Relaxed point defects in CuGeAsS (Cc)

Each is one defect in a periodic cell, named by the atoms that it adds and removes. Nearby atoms may have rearranged, and its site needn't be the most stable one. Unless it was free, the lattice is the bulk crystal's, which may come from another functional.

One interstitial Ge atom (As12Cu12Ge13S12, charge +4), relaxed in r2SCAN:
49
Lattice="3.8545 -7.7124 5.4029 -3.8545 -7.7124 -5.4029 7.7112 -3.8562 -5.421" pbc="T T T"
As 3.811 -12.346 -9.457
Cu 5.695 -8.733 -8.135
Ge 1.925 -9.049 -7.753
As 6.013 -14.575 -6.847
S 5.802 -10.585 -6.799
As 5.739 -6.832 -6.752
As 1.85 -11.066 -6.515
Cu 3.766 -14.434 -5.431
Ge 3.926 -10.575 -5.37
Cu -0.088 -10.438 -5.39
Cu 3.849 -6.564 -5.395
Ge -0.023 -6.661 -5.313
S 7.8 -16.215 -4.242
Ge 5.838 -14.681 -4.238
As 7.849 -12.34 -4.209
As 0.029 -12.423 -4.104
S 7.816 -8.58 -4.115
As 3.905 -8.539 -4.106
S 3.963 -12.522 -4.04
S 0.022 -8.621 -4.032
S 3.93 -4.764 -4.018
As 3.86 -16.422 -3.879
Ge 5.89 -8.839 -2.786
Cu 1.96 -8.733 -2.827
Cu 6 -12.851 -2.732
Ge 2.02 -12.619 -2.732
Ge -1.916 -8.639 -2.695
Cu 5.803 -5.079 -2.712
Ge 1.939 -4.827 -2.71
S 2.273 -10.584 -1.587
As 5.906 -10.852 -1.437
S 9.772 -10.623 -1.404
As 1.941 -6.852 -1.421
S 5.856 -6.931 -1.393
S 1.947 -2.895 -1.36
As 1.903 -14.545 -1.321
S 5.773 -14.659 -1.178
Ge 0.468 -10.489 -0.233
Ge 7.866 -10.627 -0.05
Cu 4.021 -10.514 -0.073
Cu 0.028 -6.525 -0.099
Cu 0.008 -14.275 0.005
Ge 3.914 -6.74 -0.047
Ge 0.018 -2.774 0.007
S 3.954 -8.659 1.267
As 3.782 -12.35 1.371
Cu 1.933 -4.973 2.645
Ge 2.052 -8.733 2.693
Cu 5.686 -8.746 2.747

One interstitial Ge atom (As12Cu12Ge13S12, charge +2), loosely relaxed in r2SCAN:
49
Lattice="3.8545 -7.7124 5.4029 -3.8545 -7.7124 -5.4029 7.7112 -3.8562 -5.421" pbc="T T T"
As 3.85 -12.438 -9.478
Cu 5.802 -8.954 -8.056
As 5.808 -14.613 -6.78
S 5.86 -10.751 -6.755
As 1.909 -10.794 -6.731
As 5.75 -6.835 -6.694
Ge 0.019 -6.804 -5.507
Cu 3.896 -14.358 -5.443
Ge 3.911 -10.579 -5.418
Cu -0.015 -10.49 -5.439
Cu 3.773 -6.6 -5.413
As 3.833 -16.262 -4.056
S 3.95 -12.512 -4.107
As 0.003 -12.413 -4.087
As 7.638 -12.354 -4.081
S 7.816 -8.654 -4.078
S 0.079 -8.649 -4.11
As 3.921 -8.548 -4.124
As 0.178 -4.875 -4.071
S 3.958 -4.757 -4.089
S 7.657 -16.431 -4.006
Ge 2.021 -12.546 -2.778
Cu 1.98 -8.713 -2.835
Ge 5.773 -16.533 -2.671
Cu 5.774 -12.704 -2.731
Ge 9.623 -12.462 -2.673
Ge -1.855 -8.79 -2.734
Ge 5.886 -8.736 -2.734
Cu 5.805 -4.973 -2.721
Ge 2.121 -4.865 -2.628
S 2.089 -10.567 -1.572
As 1.871 -14.522 -1.399
S 5.811 -14.546 -1.397
As 5.862 -10.745 -1.416
As 1.971 -6.875 -1.353
S 5.891 -6.815 -1.4
S 1.994 -2.896 -1.392
S 9.725 -10.576 -1.337
Cu 0.024 -14.361 0.024
Ge 0.086 -10.513 -0.016
Cu 4.013 -10.492 -0.049
Ge 7.783 -10.522 -0.004
Ge 3.973 -6.683 -0.023
Cu 0.04 -6.604 -0.039
Ge 0.093 -2.87 0.027
S 3.946 -8.56 1.349
Ge 2.191 -10.921 1.403
Cu 5.783 -8.762 2.685
Cu 1.966 -4.944 2.678

One interstitial Ge atom (As12Cu12Ge13S12, charge +3, atomic moments summing to 0.7 μB), loosely relaxed in r2SCAN:
49
Lattice="3.8545 -7.7124 5.4029 -3.8545 -7.7124 -5.4029 7.7112 -3.8562 -5.421" pbc="T T T"
As 3.811 -12.355 -9.467
Cu 5.711 -8.731 -8.134
Ge 1.95 -9.028 -7.85
As 5.999 -14.568 -6.861
S 5.808 -10.59 -6.812
As 5.746 -6.824 -6.765
As 1.851 -11.003 -6.545
Cu 3.798 -14.492 -5.465
Ge 3.923 -10.569 -5.385
Cu -0.087 -10.463 -5.359
Cu 3.847 -6.575 -5.412
Ge 0.004 -6.677 -5.328
S 7.791 -16.252 -4.201
Ge 5.818 -14.576 -4.198
As 7.864 -12.334 -4.224
S 3.957 -12.521 -4.068
As 0.029 -12.444 -4.083
S 7.804 -8.59 -4.111
As 3.907 -8.545 -4.106
S 0.032 -8.629 -4.027
S 3.944 -4.781 -4.03
As 3.841 -16.442 -3.915
Ge 5.883 -8.823 -2.766
Cu 1.972 -8.749 -2.807
Cu 6.017 -12.733 -2.709
Ge 2.024 -12.644 -2.729
Ge -1.91 -8.645 -2.707
Cu 5.81 -5.047 -2.695
Ge 1.965 -4.849 -2.709
S 2.258 -10.614 -1.57
As 5.87 -10.802 -1.384
S 9.756 -10.622 -1.417
As 1.937 -6.863 -1.406
S 5.85 -6.913 -1.399
S 1.959 -2.919 -1.351
As 1.913 -14.567 -1.317
S 5.785 -14.656 -1.212
Ge 0.44 -10.504 -0.213
Cu 0.009 -6.513 -0.104
Cu -0.002 -14.281 -0.005
Ge 7.851 -10.632 -0.036
Cu 3.974 -10.51 -0.029
Ge 3.911 -6.736 -0.036
Ge 0.021 -2.787 0.004
S 3.952 -8.654 1.287
As 3.806 -12.381 1.379
Cu 1.932 -4.967 2.638
Ge 2.046 -8.719 2.684
Cu 5.698 -8.776 2.754

One interstitial Ge atom (As12Cu12Ge13S12, charge +1, atomic moments summing to 0.7 μB), loosely relaxed in r2SCAN:
49
Lattice="3.8545 -7.7124 5.4029 -3.8545 -7.7124 -5.4029 7.7112 -3.8562 -5.421" pbc="T T T"
As 3.859 -12.438 -9.465
Cu 5.767 -8.936 -8.053
As 5.805 -14.616 -6.782
S 5.862 -10.748 -6.755
As 1.866 -10.835 -6.661
As 5.756 -6.838 -6.701
Ge 0.007 -6.785 -5.489
Cu 3.786 -6.547 -5.452
Cu 7.687 -18.197 -5.352
Cu 3.9 -14.375 -5.429
Ge 3.911 -10.587 -5.415
Cu -0.068 -10.522 -5.379
As 3.972 -8.523 -4.18
S 3.976 -12.524 -4.107
As 7.695 -12.406 -4.13
S 7.828 -8.669 -4.08
S 0.069 -8.644 -4.11
As 0.152 -4.855 -4.065
S 3.963 -4.751 -4.08
As 3.821 -16.269 -4.023
As -0.003 -12.445 -4.045
S 7.583 -16.478 -3.883
Cu 2.008 -8.605 -2.919
Cu 5.832 -12.723 -2.756
Ge 2.05 -12.51 -2.772
Ge -1.852 -8.794 -2.716
Ge 5.891 -8.754 -2.741
Cu 5.812 -4.973 -2.711
Ge 5.734 -16.581 -2.602
Ge 2.109 -4.828 -2.632
S 2.195 -10.487 -1.707
S 5.797 -14.552 -1.379
As 1.838 -14.469 -1.357
As 5.88 -10.765 -1.422
As 1.977 -6.841 -1.357
S 5.901 -6.83 -1.402
S 1.969 -2.867 -1.37
S 9.71 -10.578 -1.319
Ge 0.147 -10.592 -0.093
Cu 3.978 -10.505 -0.112
Ge 7.794 -10.512 0.002
Ge 3.981 -6.685 -0.016
Cu 0.044 -6.618 -0.034
Ge 0.067 -2.87 0.054
Ge 2.115 -10.941 1.31
S 3.988 -8.578 1.304
Cu 5.768 -8.712 2.72
Ge 1.959 -8.649 2.705
Cu 1.948 -4.962 2.698

S in place of one Cu atom (As12Cu11Ge12S13, charge +1), relaxed in r2SCAN:
48
Lattice="3.8545 -7.7124 5.4029 -3.8545 -7.7124 -5.4029 7.7112 -3.8562 -5.421" pbc="T T T"
As 4.009 -12.522 -9.483
As 1.929 -10.67 -6.789
S 5.856 -10.696 -6.768
As 5.784 -6.906 -6.822
As 5.739 -14.648 -6.717
Cu 3.8 -14.304 -5.42
Ge 7.67 -14.305 -5.363
Ge 3.896 -10.566 -5.401
Cu 0.033 -10.515 -5.402
Ge 0.21 -6.718 -5.371
Cu 3.904 -6.638 -5.436
As 3.834 -16.292 -4.131
As 7.648 -12.263 -4.117
As 3.848 -8.562 -4.072
S 7.792 -8.546 -4.089
S 3.947 -4.782 -4.123
S 3.859 -12.512 -4.016
As -0.047 -12.433 -4.032
S 0.139 -8.681 -4.048
S 7.768 -15.858 -3.716
Ge 2.03 -4.947 -2.755
Cu 5.841 -4.83 -2.808
Ge 5.803 -16.37 -2.715
Ge 1.914 -12.595 -2.657
Cu 5.78 -12.576 -2.725
Ge 9.583 -12.594 -2.743
Cu 1.994 -8.862 -2.66
Cu 9.627 -8.856 -2.691
Ge 5.838 -8.688 -2.728
Cu -1.83 -5.053 -2.708
Ge -1.734 -8.81 -2.624
S 5.85 -6.716 -1.454
As 2.16 -14.808 -1.433
S 5.87 -14.44 -1.383
As 5.725 -10.665 -1.36
S 9.608 -10.723 -1.418
As 1.929 -6.899 -1.355
S 2.044 -3.014 -1.401
S 1.93 -10.696 -1.297
Ge 7.747 -10.574 -0.068
Ge 0.088 -2.888 -0.137
Cu 3.829 -10.458 0.004
Ge 3.917 -6.685 -0.018
Cu 0.03 -6.494 -0.031
S 0.794 -14.467 0.333
As 3.883 -12.412 1.327
S 3.854 -8.612 1.337
Cu 5.746 -8.989 2.555

S in place of one Ge atom (As12Cu12Ge11S13, charge +2), loosely relaxed in r2SCAN:
48
Lattice="3.8545 -7.7124 5.4029 -3.8545 -7.7124 -5.4029 7.7112 -3.8562 -5.421" pbc="T T T"
As 3.849 -12.404 -9.458
Cu 5.743 -8.729 -8.147
As 5.865 -14.597 -6.771
As 1.773 -10.84 -6.763
S 5.853 -10.636 -6.828
As 5.703 -6.879 -6.713
Ge 3.897 -10.515 -5.493
Cu 7.696 -10.495 -5.419
Cu -0.054 -10.446 -5.355
Ge 7.701 -6.719 -5.363
Ge 0.142 -6.52 -5.376
Cu 3.994 -14.446 -5.341
Cu 3.813 -6.531 -5.343
S 8.102 -16.41 -4.393
S 3.942 -12.468 -4.142
As 7.702 -12.487 -4.115
S 0.076 -8.558 -4.08
As 3.889 -8.53 -4.101
As 0.014 -12.391 -4.034
S 7.774 -8.669 -4.04
As 3.893 -16.381 -3.949
S 3.945 -4.76 -3.948
S 5.758 -16.862 -2.845
Cu 5.77 -12.622 -2.767
Cu 1.97 -8.704 -2.769
Ge 2.059 -12.513 -2.742
Ge -1.845 -8.733 -2.713
Ge 5.852 -8.747 -2.695
Cu 5.849 -5.073 -2.659
Ge 1.981 -4.836 -2.639
S 2.118 -10.558 -1.462
As 2.066 -14.525 -1.408
As 5.763 -10.74 -1.35
S 9.704 -10.659 -1.399
As 1.924 -6.853 -1.317
S 5.913 -6.86 -1.276
S 1.948 -2.898 -1.292
S 5.832 -14.213 -1.207
Cu 0.084 -14.431 -0.14
Ge 0.2 -10.605 -0.078
Ge 7.757 -10.646 -0.013
Cu 3.899 -10.412 0.008
Ge 3.924 -6.694 0.023
As 3.849 -12.288 1.434
S 3.919 -8.613 1.402
Cu 5.767 -8.795 2.732
Ge 1.937 -8.748 2.711
Cu 1.946 -4.948 2.691

S in place of one Ge atom (As12Cu12Ge11S13, charge +1, atomic moments summing to 0.7 μB), loosely relaxed in r2SCAN:
48
Lattice="3.8545 -7.7124 5.4029 -3.8545 -7.7124 -5.4029 7.7112 -3.8562 -5.421" pbc="T T T"
As 3.849 -12.397 -9.454
S 1.912 -9.185 -8.246
Cu 5.753 -8.724 -8.128
As 5.878 -14.587 -6.774
As 1.752 -10.849 -6.752
S 5.835 -10.633 -6.825
As 5.703 -6.86 -6.713
Ge 3.88 -10.512 -5.484
Ge 7.693 -6.717 -5.352
Ge 0.131 -6.534 -5.374
Cu 4.014 -14.446 -5.333
Cu -0.077 -10.453 -5.347
Cu 3.818 -6.507 -5.347
S 8.145 -16.379 -4.417
S 3.931 -12.464 -4.136
As 7.698 -12.473 -4.106
S 7.778 -8.67 -4.054
S 0.081 -8.556 -4.081
As 3.9 -8.516 -4.113
As 0.008 -12.389 -4.026
S 3.957 -4.742 -3.956
As 3.891 -16.371 -3.93
Cu 5.761 -12.646 -2.755
Cu 1.985 -8.694 -2.782
Ge 2.044 -12.525 -2.73
Ge -1.841 -8.733 -2.712
Ge 5.854 -8.749 -2.696
Cu 5.847 -5.079 -2.652
Ge 1.986 -4.836 -2.642
S 2.114 -10.549 -1.475
As 2.06 -14.55 -1.418
As 5.773 -10.74 -1.369
S 9.691 -10.654 -1.382
S 5.922 -6.869 -1.271
As 1.941 -6.848 -1.323
S 1.927 -2.903 -1.29
S 5.818 -14.246 -1.194
Cu 0.086 -14.425 -0.141
Ge 0.213 -10.586 -0.074
Ge 7.745 -10.618 -0.002
Cu 3.903 -10.438 -0.007
Ge 3.927 -6.686 0.034
Cu -0.007 -6.648 -0.016
As 3.852 -12.298 1.436
S 3.916 -8.616 1.369
Cu 5.757 -8.824 2.709
Ge 1.941 -8.741 2.713
Cu 1.941 -4.953 2.695

As in place of one Cu atom (As13Cu11Ge12S12, charge +2), relaxed in r2SCAN:
48
Lattice="3.8545 -7.7124 5.4029 -3.8545 -7.7124 -5.4029 7.7112 -3.8562 -5.421" pbc="T T T"
As 3.901 -12.473 -9.456
As 1.945 -10.696 -6.757
As 5.766 -14.643 -6.749
S 5.872 -10.71 -6.725
As 5.793 -6.936 -6.739
Cu 3.856 -14.294 -5.429
Ge 3.914 -10.557 -5.38
Cu 0.024 -10.503 -5.413
Cu 3.854 -6.628 -5.442
Ge 0.091 -6.716 -5.33
As 3.913 -16.257 -4.108
As -0.011 -12.432 -4.067
As 7.702 -12.305 -4.092
S 0.119 -8.673 -4.057
As 3.871 -8.55 -4.061
S 3.926 -4.793 -4.086
S 3.924 -12.499 -4.031
S 7.821 -8.563 -4.049
S 7.841 -15.875 -3.688
Ge 5.839 -16.39 -2.655
Ge 1.971 -12.55 -2.725
Cu 5.821 -12.626 -2.718
Ge -1.766 -8.756 -2.66
Cu 1.979 -8.825 -2.689
Ge 5.866 -8.696 -2.712
Ge 2.002 -4.933 -2.718
Cu 5.791 -4.882 -2.744
Cu -1.799 -5.047 -2.614
As 2.04 -14.692 -1.468
S 9.669 -10.81 -1.512
S 1.984 -10.672 -1.353
As 5.807 -10.7 -1.375
S 5.868 -6.749 -1.403
S 2.037 -2.983 -1.388
S 5.799 -14.46 -1.348
As 1.927 -6.896 -1.341
Ge 0.11 -2.865 -0.071
As 0.047 -14.268 -0.03
Ge 7.756 -10.575 0.022
Ge 0.019 -10.451 0.017
Cu 3.872 -10.512 -0.038
Ge 3.93 -6.701 -0.027
Cu 0.049 -6.515 0.009
S 3.952 -8.656 1.286
As 3.851 -12.41 1.356
Ge 1.994 -8.894 2.585
Cu 5.825 -8.941 2.583
Cu 1.977 -5.013 2.726

As in place of one Cu atom (As13Cu11Ge12S12, charge +1, atomic moments summing to 0.7 μB), loosely relaxed in r2SCAN:
48
Lattice="3.8545 -7.7124 5.4029 -3.8545 -7.7124 -5.4029 7.7112 -3.8562 -5.421" pbc="T T T"
As 3.962 -12.513 -9.472
As 5.809 -7.001 -6.898
As 1.941 -10.709 -6.779
S 5.838 -10.729 -6.783
As 5.744 -14.695 -6.715
Cu 3.958 -6.666 -5.453
Cu 3.819 -14.339 -5.403
Ge 7.696 -14.249 -5.423
Ge 3.907 -10.582 -5.392
Cu 0.039 -10.51 -5.404
Ge 0.168 -6.712 -5.359
As 3.847 -16.317 -4.107
As 7.64 -12.222 -4.14
S 0.123 -8.672 -4.054
As 3.87 -8.573 -4.069
S 7.821 -8.548 -4.074
S 3.962 -4.812 -4.12
S 3.891 -12.524 -4.027
As -0.016 -12.434 -4.044
S 7.751 -15.551 -3.533
Cu -1.998 -5.278 -2.988
Ge 9.587 -12.643 -2.789
Cu 5.834 -4.895 -2.768
Ge 5.786 -16.391 -2.663
Ge 1.953 -12.59 -2.678
Cu 5.799 -12.615 -2.717
Ge -1.772 -8.855 -2.652
Cu 1.987 -8.83 -2.683
Ge 5.865 -8.712 -2.727
Ge 2.028 -4.926 -2.739
As 2.098 -14.704 -1.391
S 9.662 -10.791 -1.437
As 5.779 -10.694 -1.363
As 1.921 -6.882 -1.357
S 5.848 -6.758 -1.411
S 2.057 -2.985 -1.399
S 5.852 -14.462 -1.335
S 1.958 -10.678 -1.333
Ge 7.798 -10.602 -0.052
Cu 0.007 -6.459 -0.06
Ge 0.091 -2.876 -0.129
Cu 3.859 -10.463 -0.029
Ge 3.915 -6.695 -0.015
As 0.618 -14.149 0.476
As 3.873 -12.399 1.328
S 3.873 -8.625 1.323
Cu 5.752 -8.922 2.602
Cu 1.962 -5.047 2.73

Cu in place of one S atom (As12Cu13Ge12S11, charge -1), loosely relaxed in r2SCAN:
48
Lattice="3.8545 -7.7124 5.4029 -3.8545 -7.7124 -5.4029 7.7112 -3.8562 -5.421" pbc="T T T"
As 3.816 -12.323 -9.367
As 5.874 -14.578 -6.692
As 1.797 -10.67 -6.685
S 5.761 -10.744 -6.652
As 5.712 -6.804 -6.731
Cu 3.894 -14.384 -5.406
Ge 3.782 -10.547 -5.364
Cu 7.68 -10.441 -5.4
Ge 0.082 -6.656 -5.438
Ge 7.702 -6.61 -5.377
Cu 3.777 -6.529 -5.423
Cu -0.109 -10.448 -5.347
As 7.745 -12.511 -4.201
S 3.93 -12.481 -4.062
S 0.033 -8.558 -4.072
As 3.883 -8.498 -4.102
As 3.998 -16.266 -3.961
As -0.048 -12.4 -4.021
S 7.767 -8.594 -4.046
S 3.899 -4.723 -4.05
Cu 8.217 -16.402 -3.899
Cu 5.878 -12.604 -2.75
Cu 1.935 -8.611 -2.799
Ge 6.166 -16.507 -2.737
Ge 2 -12.499 -2.738
Ge -1.87 -8.772 -2.653
Cu 9.622 -8.775 -2.669
Ge 5.832 -8.716 -2.696
Ge 1.928 -4.784 -2.695
Cu 5.751 -4.885 -2.636
Cu -1.448 -5.021 -2.252
S 2.067 -10.511 -1.554
As 1.942 -14.477 -1.374
S 5.817 -14.467 -1.398
As 5.81 -10.709 -1.353
S 9.686 -10.659 -1.372
S 5.861 -6.784 -1.358
As 1.891 -6.785 -1.33
S 1.914 -2.854 -1.336
Cu 0.017 -14.444 -0.095
Cu 3.853 -10.437 -0.061
Ge 0.279 -10.808 0.005
Ge 7.773 -10.486 0.034
Ge 3.913 -6.65 0.005
As 3.762 -12.358 1.324
S 3.958 -8.61 1.318
Ge 1.979 -8.726 2.634
Cu 5.839 -8.722 2.684

Cu in place of one S atom (As12Cu13Ge12S11, charge -3), loosely relaxed in r2SCAN:
48
Lattice="3.8545 -7.7124 5.4029 -3.8545 -7.7124 -5.4029 7.7112 -3.8562 -5.421" pbc="T T T"
As 3.818 -11.842 -9.627
Ge 5.689 -12.555 -8.22
Cu 5.945 -8.903 -7.859
As 5.794 -14.578 -6.872
As 1.866 -10.751 -6.743
S 5.825 -10.769 -6.687
As 5.766 -6.806 -6.734
Cu 3.896 -14.479 -5.461
Cu 3.76 -6.61 -5.488
Ge 3.846 -10.63 -5.413
Cu -0.052 -10.471 -5.391
Ge -0.011 -6.638 -5.388
Ge 7.835 -6.556 -5.246
Cu 8.143 -17.22 -4.719
As 7.692 -12.782 -4.191
S 3.941 -12.576 -4.102
As -0.031 -12.43 -4.053
S 0.001 -8.573 -4.065
As 3.92 -8.592 -4.144
S 3.904 -4.815 -4.071
As 4.025 -16.329 -3.982
S 7.758 -9.005 -3.958
Cu 8.03 -15.102 -3.243
Ge 6.238 -16.583 -2.818
Cu 1.965 -8.651 -2.835
Cu 5.885 -4.905 -2.789
Cu 5.824 -12.696 -2.698
Ge 2.023 -12.576 -2.747
Ge 5.88 -8.882 -2.735
Cu 9.65 -8.905 -2.68
Ge 1.96 -4.779 -2.709
S 2.08 -10.561 -1.565
S 5.925 -6.833 -1.51
S 2.004 -2.851 -1.464
As 1.938 -6.809 -1.373
S 5.681 -14.56 -1.315
As 5.75 -10.793 -1.305
S 9.659 -10.749 -1.324
As 1.751 -14.425 -1.203
Ge 0.196 -11.063 -0.213
Ge 3.966 -6.667 -0.068
Ge 7.755 -10.556 0.01
Cu 3.825 -10.482 -0.006
Cu 0.005 -6.857 -0.016
S 3.951 -8.592 1.289
As 3.748 -12.379 1.399
Ge 1.936 -8.753 2.638
Cu 5.82 -8.616 2.703

Cu in place of one As atom (As11Cu13Ge12S12, charge +2), relaxed in r2SCAN:
48
Lattice="3.8545 -7.7124 5.4029 -3.8545 -7.7124 -5.4029 7.7112 -3.8562 -5.421" pbc="T T T"
As 3.876 -12.348 -9.442
Cu 1.883 -10.803 -6.855
As 5.792 -14.593 -6.744
S 5.823 -10.659 -6.743
As 5.806 -6.841 -6.742
Ge 3.773 -10.673 -5.489
Cu 3.856 -14.273 -5.447
Ge 0.085 -6.674 -5.409
Cu 3.911 -6.594 -5.365
Cu -0.149 -10.479 -5.313
As 3.903 -16.217 -4.09
As 0.094 -12.436 -4.112
As 7.736 -12.423 -4.066
As 3.844 -8.616 -4.118
S 7.829 -8.624 -4.096
S 7.782 -16.329 -4.007
S 3.974 -12.556 -3.981
S 0.083 -8.611 -4.049
S 3.921 -4.727 -4.011
Cu 5.781 -5.2 -2.891
Ge 5.859 -8.788 -2.804
Ge 5.843 -16.486 -2.688
Cu 5.878 -12.669 -2.651
Ge 2.047 -12.601 -2.696
Cu 1.974 -8.777 -2.717
Ge -1.858 -8.714 -2.657
Cu -1.883 -4.938 -2.658
Ge 1.966 -4.854 -2.689
S 2.006 -10.643 -1.382
S 9.764 -10.62 -1.411
As 1.916 -6.868 -1.351
S 5.86 -6.842 -1.391
S 2.024 -2.875 -1.41
As 1.938 -14.581 -1.335
S 5.895 -14.533 -1.338
As 5.792 -10.721 -1.34
Ge 7.817 -10.498 -0.051
Cu 0.034 -14.277 0.014
Ge 0.081 -10.564 0.006
Cu 3.87 -10.48 -0.013
Ge 3.921 -6.726 -0.034
Cu 0.003 -6.63 0
Ge 0.073 -2.798 0.03
S 3.951 -8.63 1.331
As 3.842 -12.4 1.357
Cu 5.856 -8.75 2.642
Ge 2.025 -8.716 2.696
Cu 2.013 -4.901 2.659

Cu in place of one As atom (As11Cu13Ge12S12, charge -2), loosely relaxed in r2SCAN:
48
Lattice="3.8545 -7.7124 5.4029 -3.8545 -7.7124 -5.4029 7.7112 -3.8562 -5.421" pbc="T T T"
As 3.876 -12.402 -9.394
Cu 5.635 -8.807 -8.085
Ge 1.623 -9.203 -7.655
As 5.707 -6.789 -6.782
As 6.016 -14.619 -6.684
S 5.911 -10.673 -6.742
Cu 1.759 -11.148 -6.251
Cu -0.243 -10.123 -5.619
Ge 3.913 -10.756 -5.476
Cu 4.056 -14.39 -5.389
Ge 7.653 -6.675 -5.367
Ge -0.024 -6.591 -5.422
Cu 3.783 -6.529 -5.441
Cu 7.66 -18.149 -5.316
As 0.285 -12.23 -4.381
As 4.039 -8.601 -4.257
As 7.78 -12.56 -4.188
S 7.891 -8.652 -4.121
S 0.04 -8.519 -4.095
S 4.166 -12.595 -3.962
S 3.903 -4.711 -4.038
As 3.835 -16.259 -3.948
S 7.375 -16.588 -3.608
Cu 2.071 -8.608 -2.962
Ge 2.167 -12.458 -2.795
Ge 5.926 -8.823 -2.777
Cu 5.735 -5.18 -2.829
Ge 1.87 -4.792 -2.737
Cu 6.05 -12.779 -2.598
Ge -1.837 -8.79 -2.577
S 2.198 -10.467 -1.681
S 9.76 -10.548 -1.463
As 1.821 -14.414 -1.36
S 5.987 -6.853 -1.371
As 1.957 -6.811 -1.439
S 1.778 -2.814 -1.433
S 5.743 -14.636 -1.264
As 5.882 -10.777 -1.346
Cu 3.902 -10.444 -0.102
Ge 3.98 -6.645 -0.123
Ge 7.829 -10.439 0.013
Cu 0.094 -6.692 -0.002
Ge 0.43 -10.951 0.135
S 3.893 -8.547 1.24
As 3.695 -12.322 1.343
Cu 2.161 -4.763 2.525
Ge 1.968 -8.655 2.651
Cu 5.688 -8.634 2.657

Cu in place of one As atom (As11Cu13Ge12S12, charge -4), relaxed in r2SCAN:
48
Lattice="3.8545 -7.7124 5.4029 -3.8545 -7.7124 -5.4029 7.7112 -3.8562 -5.421" pbc="T T T"
As 3.609 -12.117 -8.988
Cu 5.643 -8.785 -7.951
Ge 5.782 -12.542 -7.915
Ge 1.573 -9.054 -7.708
Cu 2.378 -11.142 -7.098
As 6.017 -14.558 -6.673
S 5.993 -10.606 -6.586
As 5.952 -6.767 -6.634
Cu 0.334 -10.38 -5.821
Cu 3.846 -6.68 -5.584
Cu 4.008 -14.34 -5.481
Ge 3.9 -10.657 -5.465
Ge -0.069 -6.655 -5.405
Cu 7.672 -18.078 -5.192
As 0.134 -12.287 -4.293
S 3.819 -4.827 -4.254
S -0.019 -8.643 -4.219
As 3.961 -8.592 -4.184
As 3.844 -16.218 -4.073
As 7.778 -12.494 -4.109
S 4.028 -12.59 -3.997
S 7.822 -8.566 -3.975
S 7.421 -16.394 -3.566
Cu 1.923 -8.641 -2.971
Cu 5.478 -5.429 -2.93
Ge 2.045 -12.52 -2.773
Ge 5.873 -8.86 -2.753
Ge 1.917 -4.804 -2.808
Cu 5.926 -12.729 -2.672
Ge 9.659 -12.578 -2.651
S 2.178 -10.51 -1.706
S 2.185 -2.932 -1.669
As 1.917 -6.811 -1.457
S 9.741 -10.553 -1.368
S 5.903 -6.918 -1.369
S 5.684 -14.589 -1.313
As 1.76 -14.497 -1.326
As 5.791 -10.797 -1.32
Ge 3.907 -6.684 -0.083
Cu 3.82 -10.505 -0.042
Ge 7.779 -10.48 -0.013
Cu 0.182 -6.589 0.137
Ge 0.412 -10.861 0.182
Ge 0.254 -2.554 0.247
S 3.845 -8.593 1.284
As 3.644 -12.395 1.391
Cu 5.73 -8.658 2.589
Cu 2.119 -4.807 2.629

Cu in place of one As atom (As11Cu13Ge12S12, charge +1, atomic moments summing to 0.7 μB), relaxed in r2SCAN:
48
Lattice="3.8545 -7.7124 5.4029 -3.8545 -7.7124 -5.4029 7.7112 -3.8562 -5.421" pbc="T T T"
As 3.874 -12.348 -9.436
Cu 1.921 -10.851 -6.819
As 5.797 -6.837 -6.754
As 5.796 -14.58 -6.742
S 5.849 -10.648 -6.736
Ge 3.804 -10.693 -5.468
Cu 3.866 -14.264 -5.435
Ge 0.088 -6.682 -5.42
Cu 3.896 -6.606 -5.384
Cu -0.159 -10.487 -5.334
As 3.883 -16.207 -4.098
As 0.113 -12.43 -4.117
S 0.083 -8.618 -4.07
As 3.875 -8.621 -4.129
S 7.834 -8.612 -4.096
S 7.756 -16.33 -3.999
S 4.003 -12.549 -3.955
As 7.732 -12.417 -4.049
S 3.909 -4.727 -4.049
Cu 5.757 -5.211 -2.915
Ge 5.864 -8.78 -2.788
Ge 5.792 -16.559 -2.669
Ge 2.064 -12.591 -2.691
Cu 1.986 -8.769 -2.739
Cu -1.893 -4.939 -2.673
Ge 1.965 -4.857 -2.696
Cu 5.886 -12.676 -2.623
Ge -1.853 -8.708 -2.646
S 1.994 -10.628 -1.38
S 9.758 -10.612 -1.407
As 1.928 -6.859 -1.361
S 5.869 -6.819 -1.392
S 1.994 -2.877 -1.413
As 1.934 -14.573 -1.342
S 5.879 -14.56 -1.348
As 5.799 -10.714 -1.339
Cu 0.033 -14.28 0.015
Ge 0.075 -10.565 0.033
Cu 3.866 -10.481 -0.021
Ge 7.806 -10.482 -0.038
Ge 3.928 -6.716 -0.039
Cu 0.033 -6.631 0.013
Ge 0.059 -2.795 0.03
As 3.842 -12.407 1.345
S 3.942 -8.619 1.318
Cu 5.838 -8.747 2.644
Ge 2.024 -8.707 2.704
Cu 2.02 -4.889 2.658
